Relaxed point defects in Zr3InN (Cmcm)

Each is one defect in a periodic cell, named by the atoms that it adds and removes. Nearby atoms may have rearranged, and its site needn't be the most stable one. Unless it was free, the lattice is the bulk crystal's, which may come from another functional.

One interstitial B atom (BIn14N14Zr42), relaxed in r2SCAN with the lattice free:
71
Lattice="0 0.0067 9.1895 11.8456 5.9984 0.0043 23.6912 23.9938 0.0174" pbc="T T T"
N 8.461 5.981 0.006
N 13.541 12.007 0.023
N 16.923 12.003 0.018
N 18.621 17.977 0.015
N 22.005 18.002 0.022
Zr 6.757 4.546 0.348
Zr 11.849 10.572 0.372
Zr 15.233 10.572 0.372
Zr 16.931 16.53 0.351
Zr 20.325 16.543 0.357
Zr 25.387 22.524 0.352
Zr 33.843 28.527 0.36
In 5.057 2.954 2.314
Zr 8.467 6.431 2.299
Zr 11.851 6.412 2.294
In 13.541 8.924 2.27
In 10.179 8.952 2.318
Zr 13.541 12.482 2.301
Zr 16.929 12.451 2.314
In 15.244 14.975 2.302
In 18.642 14.96 2.306
Zr 18.615 18.428 2.307
Zr 21.999 18.449 2.318
In 23.684 20.973 2.306
Zr 27.077 24.408 2.307
In 32.132 26.957 2.315
Zr 6.753 4.556 4.265
Zr 11.889 10.567 4.261
Zr 15.194 10.567 4.261
Zr 16.943 16.52 4.266
Zr 20.329 16.553 4.274
Zr 25.387 22.531 4.261
Zr 33.83 28.517 4.275
N 13.541 12.162 4.542
N 8.46 5.985 4.598
N 16.928 12.027 4.614
N 18.622 17.982 4.607
N 22 18.025 4.618
N 23.66 23.944 4.607
N 27.114 23.944 4.607
Zr 1.696 1.373 4.94
Zr 10.148 7.412 4.937
Zr 15.25 13.481 4.939
Zr 18.632 13.452 4.939
Zr 20.296 19.451 4.944
Zr 23.678 19.479 4.943
Zr 28.78 25.407 4.95
B 13.541 9.56 5.601
In 3.48 3.018 6.944
Zr 8.452 5.544 6.899
In 11.757 9.017 6.948
Zr 13.541 11.585 6.898
Zr 16.942 11.587 6.907
In 16.956 15.017 6.91
In 20.31 15.028 6.907
Zr 18.63 17.541 6.908
Zr 21.986 17.586 6.911
In 21.972 21.015 6.914
In 25.387 21.017 6.912
Zr 23.679 23.505 6.905
Zr 27.094 23.505 6.905
In 30.463 27.025 6.915
Zr 1.696 1.417 8.822
Zr 10.156 7.429 8.865
Zr 18.624 13.442 8.865
Zr 15.243 13.461 8.865
Zr 20.304 19.44 8.87
Zr 23.685 19.459 8.869
Zr 28.772 25.425 8.878
N 23.694 23.974 9.195
N 27.079 23.974 9.195
